Relaxed structures from a DFT study of an N vacancy near the interface of SiO2 on the polar faces of GaN

They can include metastable forms and reference structures, such as a clean host or a free molecule. Learned potentials proposed many of the starting structures, and made any amorphous part.

A periodic cell (Ga158H12N149O146Si66, net moment 1 μB), relaxed in HSE06:
531
Lattice="11.0371 11.4701 0 -11.9201 11.4701 0 0.483 -0.349 25.1699" pbc="T T T"
N -9.164 8.866 0.447
N -3.016 7.223 0.52
N 2.314 8.857 0.454
N -3.445 18.708 0.49
N -6.878 11.136 0.628
N 4.597 11.122 0.626
N -2.093 4.2 0.711
N 3.242 5.745 0.742
N 0.127 6.494 0.734
N -6.063 8.028 0.704
N 5.419 8.015 0.71
N -2.517 15.658 0.681
N -5.653 16.368 0.749
N 2.79 17.214 0.721
N -0.311 17.965 0.716
N -0.764 9.577 0.837
N 5.81 16.363 0.754
N -1.197 21.058 0.826
N -1.162 1.206 0.917
N 1.016 3.483 0.863
N -3.759 10.374 0.866
N 7.725 10.365 0.853
N 1.454 11.939 0.859
N -10.019 11.951 0.862
N -1.604 12.673 0.912
N -4.728 13.424 0.93
N 6.759 13.408 0.911
N 0.581 14.946 0.851
N -7.786 14.214 0.998
N 3.676 14.197 0.976
Ga -7.399 9.368 1.232
Ga 4.082 9.353 1.238
Ga -3.876 16.926 1.22
Ga -1.65 19.227 1.245
Ga -3.463 5.449 1.272
Ga 1.891 7.072 1.28
Ga -1.219 7.749 1.265
Ga -4.277 8.566 1.337
Ga 7.205 8.559 1.329
Ga -10.438 10.108 1.323
Ga 1.036 10.097 1.325
Ga 1.45 18.548 1.266
Ga -2.499 2.448 1.446
Ga 2.77 4.006 1.45
Ga -0.352 4.753 1.374
Ga 5.02 6.205 1.399
Ga -5.159 11.609 1.411
Ga 6.321 11.595 1.398
Ga -8.191 12.376 1.372
Ga 3.281 12.36 1.369
Ga -2.939 13.919 1.438
Ga 2.332 15.475 1.439
Ga -0.783 16.221 1.354
Ga 4.562 17.686 1.378
Ga 0.568 1.718 1.509
Ga -2.019 10.904 1.502
Ga 9.46 10.904 1.497
Ga 0.127 13.184 1.502
Ga 5.442 14.668 1.533
Ga -6.025 14.701 1.574
N -7.383 9.337 3.23
N 4.099 9.31 3.239
N -3.788 17 3.186
N 1.466 18.531 3.248
N -1.648 19.27 3.232
N -0.336 4.734 3.329
N -3.422 5.51 3.261
N -6.49 6.27 3.317
N 1.906 7.049 3.26
N -1.227 7.785 3.252
N 7.19 8.544 3.28
N -4.289 8.556 3.289
N -10.448 10.088 3.284
N 1.024 10.073 3.287
N -8.235 12.385 3.348
N 3.239 12.361 3.345
N -0.751 16.204 3.309
N 0.581 1.688 3.427
N -2.53 2.449 3.396
N 2.761 3.986 3.379
N 5.017 6.24 3.352
N -2.061 10.857 3.424
N 9.417 10.855 3.42
N -5.169 11.624 3.37
N 6.309 11.597 3.354
N 0.142 13.155 3.422
N -2.97 13.921 3.39
N 5.427 14.671 3.445
N 2.333 15.455 3.371
N -6.039 14.729 3.498
Ga 0.121 6.531 3.91
Ga -2.975 7.275 3.942
Ga 5.423 8.037 3.945
Ga -6.065 8.063 3.927
Ga -9.127 8.829 3.932
Ga 2.35 8.818 3.939
Ga -2.522 15.723 3.937
Ga 2.778 17.25 3.948
Ga -0.313 18.006 3.892
Ga -3.391 18.755 3.911
Ga -1.17 21.028 3.944
Ga -1.194 1.179 4.027
Ga 0.994 3.484 4.005
Ga -2.109 4.252 3.968
Ga -5.165 5.008 3.983
Ga 3.225 5.771 3.957
Ga -0.737 9.55 3.951
Ga -3.846 10.337 3.979
Ga 7.635 10.32 3.972
Ga -6.935 11.098 3.972
Ga 4.545 11.075 3.968
Ga -10.005 11.864 3.971
Ga 1.468 11.851 3.968
Ga -1.634 12.653 4.025
Ga -4.734 13.409 4.036
Ga 6.747 13.377 4.013
Ga -7.834 14.176 4.019
Ga 3.644 14.153 4.006
Ga 0.567 14.951 3.994
Ga -5.485 16.528 4.039
N 0.971 3.46 5.934
N -2.123 4.249 5.917
N 3.196 5.751 5.896
N 0.112 6.525 5.883
N -2.985 7.289 5.904
N 5.423 7.96 5.919
N -6.059 8.057 5.899
N -9.131 8.832 5.894
N 2.345 8.823 5.899
N -0.74 9.562 5.903
N 7.621 10.311 5.925
N -3.86 10.352 5.933
N -6.942 11.099 5.934
N 4.541 11.059 5.931
N -10.039 11.85 5.923
N 1.445 11.85 5.92
N 6.722 13.381 5.948
N 0.552 14.935 5.924
N -2.547 15.716 5.888
N 5.855 16.475 5.929
N 2.784 17.233 5.893
N -0.314 17.996 5.865
N -3.407 18.765 5.873
N -1.177 21.029 5.896
N -1.651 12.644 5.97
N 9.829 12.63 5.972
N -4.797 13.465 5.972
N -7.886 14.157 5.961
N 3.631 14.155 5.955
Ga -3.929 16.973 6.442
Ga -0.349 4.734 6.533
Ga 1.892 7.038 6.51
Ga -1.219 7.797 6.538
Ga -2.073 10.828 6.544
Ga 9.402 10.812 6.54
Ga -3.002 13.938 6.532
Ga 8.486 13.923 6.536
Ga -0.776 16.209 6.518
Ga 1.463 18.51 6.498
Ga -1.649 19.26 6.527
Ga 0.578 1.669 6.567
Ga 2.718 3.989 6.566
Ga -3.437 5.517 6.592
Ga 4.969 6.137 6.611
Ga 7.176 8.528 6.562
Ga -4.301 8.565 6.569
Ga -7.371 9.316 6.575
Ga 4.114 9.268 6.578
Ga 1.01 10.08 6.575
Ga -5.184 11.639 6.573
Ga 6.306 11.591 6.566
Ga 3.206 12.349 6.553
Ga -8.286 12.358 6.564
Ga 0.143 13.146 6.56
Ga 5.41 14.687 6.554
Ga -6.154 14.781 6.605
Ga 2.305 15.463 6.552
Ga 4.537 17.746 6.57
Ga 0.566 21.55 6.572
N 1.914 7.039 8.437
N 1.477 18.511 8.425
N 0.592 1.661 8.523
N 2.696 4.004 8.506
N -0.354 4.712 8.476
N -1.228 7.797 8.492
N 7.182 8.55 8.524
N -4.292 8.557 8.533
N -7.362 9.313 8.55
N 4.117 9.304 8.55
N 1.006 10.087 8.549
N -2.054 10.809 8.493
N 9.422 10.802 8.489
N -5.169 11.608 8.525
N 6.312 11.601 8.521
N -8.295 12.365 8.514
N 3.192 12.364 8.503
N 0.155 13.135 8.515
N -3.013 13.919 8.456
N 8.467 13.92 8.462
N -6.099 14.685 8.545
N 5.392 14.696 8.5
N 2.265 15.477 8.492
N -0.796 16.183 8.459
N -3.938 16.965 8.46
N 4.537 17.741 8.533
N -1.672 19.258 8.478
N 0.56 21.554 8.548
N -3.459 5.509 8.555
N 4.967 6.265 8.569
Ga 0.143 6.516 9
Ga -1.662 12.644 9.003
Ga 9.811 12.635 9.007
Ga -0.293 17.986 8.985
Ga -2.123 4.218 9.126
Ga 2.321 8.789 9.142
Ga -6.945 11.13 9.125
Ga 4.535 11.124 9.117
Ga -4.765 13.412 9.131
Ga 6.71 13.412 9.123
Ga -7.9 14.19 9.078
Ga 3.597 14.193 9.055
Ga -2.579 15.698 9.082
Ga 1.88 20.26 9.136
Ga 0.954 3.452 9.189
Ga 3.189 5.763 9.192
Ga -2.98 7.283 9.195
Ga -6.027 8.023 9.202
Ga 5.45 8.02 9.205
Ga -0.741 9.542 9.204
Ga -3.816 10.341 9.161
Ga 7.662 10.331 9.156
Ga -10.031 11.856 9.227
Ga 1.455 11.862 9.22
Ga 0.519 14.927 9.173
Ga -5.674 16.447 9.246
Ga 5.811 16.452 9.237
Ga 2.762 17.238 9.171
Ga -3.432 18.731 9.154
Ga -1.188 21.004 9.198
N -0.231 17.987 10.849
N 0.207 6.516 10.865
N 9.776 12.646 10.882
N -1.699 12.653 10.878
N 3.532 14.225 10.938
N -7.956 14.223 10.959
N -2.588 15.681 11.026
N -2.139 4.202 11.063
N 3.206 5.758 11.114
N 2.361 8.797 11.089
N -3.749 10.367 11.108
N 7.729 10.361 11.102
N -6.958 11.146 11.107
N 4.521 11.145 11.099
N -4.807 13.423 11.078
N 6.67 13.42 11.07
N 2.773 17.231 11.095
N -3.43 18.726 11.141
N 1.919 20.265 11.082
N 0.876 3.422 11.209
N -2.983 7.268 11.173
N -6.006 8.048 11.221
N 5.471 8.047 11.225
N -0.699 9.485 11.244
N 0.438 14.897 11.193
N 5.762 16.422 11.249
N -1.144 20.948 11.239
N -10.007 11.868 11.281
N 1.476 11.874 11.275
N -5.718 16.42 11.255
Ga -7.365 9.335 11.463
Ga 4.116 9.336 11.465
Ga -0.393 4.839 11.6
Ga -3.009 13.889 11.641
Ga -0.838 16.309 11.574
Ga -1.591 19.057 11.639
Ga 0.417 1.564 11.695
Ga -1.144 7.594 11.661
Ga -1.951 10.909 11.664
Ga 9.524 10.901 11.663
Ga -5.132 11.627 11.692
Ga 6.346 11.623 11.685
Ga -8.19 12.509 11.735
Ga 3.293 12.513 11.721
Ga -0.02 13.041 11.687
Ga 8.466 13.879 11.651
Ga -6.216 14.583 11.72
Ga 5.265 14.584 11.713
Ga 2.692 3.99 11.797
Ga -3.473 5.447 11.767
Ga 1.875 6.998 11.784
Ga 2.258 15.463 11.777
Ga -3.915 16.914 11.759
Ga 1.436 18.464 11.771
Ga -4.22 8.62 11.879
Ga 7.26 8.612 11.867
Ga 1.084 10.033 11.917
Ga 0.641 21.495 11.914
Ga 4.899 6.263 11.957
Ga 4.459 17.733 11.953
O -1.312 17.505 13.03
O -0.866 6.038 13.05
O -0.961 11.811 13.162
O 10.514 11.803 13.166
O -7.055 13.521 13.207
O 4.432 13.525 13.197
H 2.687 3.919 13.326
H 1.646 6.948 13.296
H 2.262 15.391 13.306
H 1.212 18.404 13.284
O -5.28 11.323 13.435
O 6.2 11.308 13.426
O -2.963 13.484 13.407
O 8.501 13.463 13.414
O -3.74 16.76 13.547
O -3.303 5.304 13.556
O 7.401 8.946 13.658
O -4.085 8.958 13.668
O -9.993 9.77 13.656
O 1.475 9.774 13.662
O 4.778 6.377 13.783
O 4.339 17.846 13.778
Si -1.885 5.574 14.241
Si -2.093 12.413 14.23
Si 9.38 12.4 14.235
Si -2.322 17.044 14.229
Si -4.407 10.376 14.388
Si 7.071 10.361 14.382
O -2.979 11.138 14.716
O 8.497 11.123 14.72
Si -6.976 13.892 14.81
Si 4.509 13.89 14.802
O 3.142 8.065 14.917
Si -9.095 9.484 14.946
Si 2.377 9.487 14.949
O -5.873 15.098 14.881
O 5.611 15.096 14.883
O 2.706 19.532 14.918
O -1.345 4.248 14.963
O -7.926 10.619 14.973
O 3.546 10.622 14.971
O -1.773 15.728 14.961
Si 3.917 6.663 15.117
Si 3.482 18.13 15.116
O 2.805 5.477 15.314
O -1.866 6.818 15.277
O -8.422 14.381 15.337
O 3.06 14.376 15.323
O 2.37 16.944 15.313
O -2.313 18.293 15.258
O -0.9 1.678 15.45
O -1.338 13.155 15.448
O 0.97 3.496 15.682
O 6.108 10.243 15.693
O -5.364 10.257 15.703
O -6.51 12.665 15.738
O 4.975 12.66 15.727
O 0.535 14.966 15.686
Si -0.595 3.199 15.929
Si 2.479 4.019 15.929
Si -1.031 14.675 15.928
Si 2.046 15.484 15.925
O -4.11 5.824 16.038
Si -6.737 11.075 15.978
Si 4.741 11.071 15.973
O -4.559 17.303 16.024
Si -5.151 15.777 16.164
Si 6.331 15.769 16.17
O 1.522 9.561 16.304
O 1.081 21.031 16.296
Si -2.964 6.928 16.444
Si -3.408 18.403 16.427
O -6.696 6.762 16.529
O 4.775 6.768 16.53
O -3.294 8.504 16.672
O 8.187 8.509 16.658
O -4.021 14.764 16.702
O 7.456 14.752 16.71
O -0.984 9.85 16.86
O -1.425 21.329 16.854
O -6.299 15.905 17.303
O 5.181 15.899 17.307
O -1.136 3.334 17.466
O 2.605 4.119 17.513
Si -2.46 9.634 17.497
Si 0.487 9.575 17.513
Si 9.018 9.638 17.487
O -7.227 10.796 17.492
O 4.255 10.797 17.489
O -1.577 14.81 17.464
O 2.185 15.575 17.509
Si 0.047 21.052 17.505
O -3.366 10.959 17.686
O 8.107 10.96 17.682
Si 5.266 5.925 17.849
O -2.811 17.921 17.85
O -2.366 6.45 17.867
Si 4.828 17.391 17.851
Si -2.662 3.189 18.048
Si -3.104 14.667 18.042
O 0.528 8.15 18.303
O 0.087 19.628 18.299
O -10.574 10.786 18.523
O 0.898 10.777 18.535
O -4.878 6.414 18.685
O 6.599 6.42 18.678
O -3.354 13.282 18.815
O 8.13 13.276 18.825
Si 2.745 4.857 18.922
O 4.06 5.81 18.912
Si 2.308 16.322 18.915
O 3.621 17.277 18.912
O -2.1 9.191 19.018
O 9.378 9.191 19.006
Si -7.032 11.277 19.024
Si 4.445 11.276 19.022
Si -3.904 11.778 18.992
Si 7.571 11.774 18.992
Si -3.788 17.431 19.049
O -3.122 4.347 19.094
Si -3.346 5.954 19.062
O -3.564 15.824 19.088
O 1.458 5.789 19.225
O -5.491 11.723 19.158
O 5.984 11.728 19.157
O 1.019 17.257 19.198
O -7.913 12.615 19.282
O 3.557 12.609 19.282
Si 0.988 7.29 19.6
Si 0.554 18.756 19.586
O 2.914 3.64 19.949
O 2.469 15.109 19.948
O -7.45 10.036 20.005
O 4.032 10.03 20.002
Si -10.72 11.318 20.052
Si 0.758 11.317 20.062
O 2.265 8.037 20.244
O 1.833 19.497 20.232
O 1.663 1.382 20.282
O -3.313 11.086 20.338
O 8.158 11.073 20.336
O 1.21 12.856 20.276
Si -8.781 13.555 20.285
Si 2.69 13.553 20.282
Si -2.043 10.099 20.364
Si 9.44 10.101 20.351
O -3.316 18.092 20.436
O -2.879 6.609 20.453
O -0.772 11.082 20.5
O 10.7 11.101 20.472
O -0.685 18.593 20.64
O -0.253 7.137 20.651
Si -8.607 9.357 20.932
Si 2.877 9.362 20.939
O -9.802 10.437 21.039
O 1.695 10.457 21.051
Si -1.717 7.36 21.295
Si -2.148 18.831 21.279
O -2.015 8.943 21.477
O -2.425 20.417 21.463
O 3.517 13.648 21.664
O -7.95 13.657 21.664
O -6.576 11.516 22.367
O 4.918 11.514 22.355
O -8.23 8.915 22.455
O 3.254 8.918 22.462
O -1.831 6.764 22.822
Si -7.086 12.96 22.817
Si 4.392 12.951 22.809
O -2.272 18.234 22.804
O -5.751 8.975 23.437
O 5.723 8.967 23.449
O 4.944 4.499 23.514
O 1.151 7.644 23.528
O 4.501 15.977 23.498
O -0.852 16.089 23.528
O 0.699 19.132 23.529
O -1.677 2.249 23.625
O -3.107 4.423 23.649
O -0.414 4.616 23.556
O 2.348 5.037 23.597
O -5.874 13.723 23.581
O -2.103 13.71 23.593
O 5.594 13.726 23.575
O -3.544 15.879 23.638
O 1.906 16.524 23.563
O -4.501 6.579 23.669
O 6.983 6.58 23.665
O 0.69 12.644 23.747
O 1.131 1.187 23.752
O 4.279 6.922 23.828
Si 2.32 8.695 23.788
O 8.317 8.663 23.812
Ga -5.869 10.715 23.806
Ga 5.606 10.709 23.802
O 9.912 10.669 23.843
O -4.126 11.238 23.834
O 7.348 11.24 23.833
O 3.839 18.4 23.823
Si 1.874 20.177 23.784
Ga 0.785 5.9 23.945
O -3.162 8.649 23.852
O -9.783 10.216 23.879
O 1.681 10.196 23.885
O -1.567 10.655 23.851
Ga 0.342 17.378 23.925
Si -3.386 18.552 23.929
Si -2.949 7.065 23.95
O -8.217 12.545 23.97
O 3.264 12.512 23.958
Si -2.107 15.244 24.03
Ga -5.302 15.478 23.972
Ga 6.17 15.484 23.97
Ga -0.614 0.906 24.113
Si -1.677 3.784 24.058
Si 3.796 5.389 24.114
Si -5.736 7.573 24.106
Si 5.742 7.562 24.111
Ga -1.056 12.366 24.106
Si 3.351 16.867 24.095
Si -3.032 10.18 24.269
Si 8.448 10.185 24.256
Si 1.887 11.745 24.271
Si -9.588 11.763 24.275
H 1.511 3.081 25.012
H -0.338 9.349 24.993
H 1.078 14.536 25
H -0.77 20.835 24.982
H -4.298 13.048 25.076
H 7.214 13.021 25.057
H 4.24 13.859 25.132
H -7.205 13.882 25.154
